Relaxed point defects in GaAlMgO4 (Imma)

Each is one defect in a periodic cell, named by the atoms that it adds and removes. Nearby atoms may have rearranged, and its site needn't be the most stable one. Unless it was free, the lattice is the bulk crystal's, which may come from another functional.

One O vacancy (Al12Ga12Mg12O47), relaxed in r2SCAN:
83
Lattice="5.7663 0 8.2306 -2.8831 8.7614 -4.1153 -11.5325 17.5228 0" pbc="T T T"
Ga -8.647 17.517 -4.098
Mg -11.524 21.905 -3.074
O -2.886 8.583 -2.124
O -8.657 17.694 -2.112
Al -12.971 24.822 -2.058
O -5.766 11.848 -1.978
Al -7.2 13.15 -2.029
Al -4.323 13.144 -2.047
O -5.753 14.434 -1.974
Al -10.102 18.983 -2.047
O -11.558 20.268 -1.98
O -11.524 23.543 -1.99
Mg -2.919 10.222 -1.053
Mg -8.618 16.07 -1.005
O -4.429 7.298 -0.132
O -1.328 7.302 -0.14
O -4.429 13.145 -0.132
O -7.081 13.157 -0.122
O -10.232 18.983 -0.133
O -7.133 18.983 -0.145
Ga -0.018 2.922 0.007
Ga -5.763 11.687 0.017
Ga -5.754 14.63 0.014
Ga -11.526 23.362 0
O -1.33 4.386 0.146
O -1.334 10.222 0.087
O -10.2 16.066 0.144
O -10.2 21.9 0.144
O -4.437 10.222 0.166
O -7.047 16.103 0.154
Mg -2.878 7.302 1.048
Mg -2.878 13.141 1.048
Mg -8.668 18.983 1.037
Al -1.479 10.222 1.935
O -0.002 3.099 1.991
O 0.005 5.669 1.992
O -0.044 8.95 2.003
O -5.774 11.51 2.004
O -5.752 14.772 2.009
O -5.757 17.342 2.05
O -2.859 8.956 2.135
Al -4.34 10.222 2.086
O -2.859 11.487 2.135
O -2.87 14.771 2.141
Al -7.192 16.068 2.055
Al -4.317 16.055 2.086
O -8.645 17.348 2.126
O -8.645 20.618 2.126
Al -10.088 21.905 2.057
O -8.641 23.185 2.125
Mg 0.001 7.299 3.085
Mg -5.735 13.135 3.111
Mg -5.769 18.983 3.119
O 1.555 4.38 3.976
O 1.505 10.222 3.987
O -4.198 16.048 3.993
O -7.32 16.064 3.986
O -7.32 21.902 3.986
Ga 2.865 8.76 4.123
Ga -2.871 14.575 4.129
Ga -8.644 17.514 4.101
Ga -8.644 20.452 4.101
Ga -8.643 23.365 4.116
Ga -2.781 8.869 4.171
Ga -2.781 11.574 4.171
O -1.525 7.315 4.289
O 1.553 7.296 4.262
O -4.164 13.102 4.27
O -1.525 13.128 4.289
O -7.337 18.983 4.277
O -4.213 18.983 4.279
Mg -0.103 10.222 5.125
Mg -5.758 16.061 5.157
O 2.839 2.732 6.118
O 2.888 6.013 6.108
O -2.869 14.433 6.124
Al 4.3 1.46 6.19
Al 1.443 7.299 6.183
O -2.874 11.863 6.165
Al -4.309 13.136 6.17
O 0 8.595 6.253
O -5.792 17.698 6.251
Mg 2.884 4.383 7.2
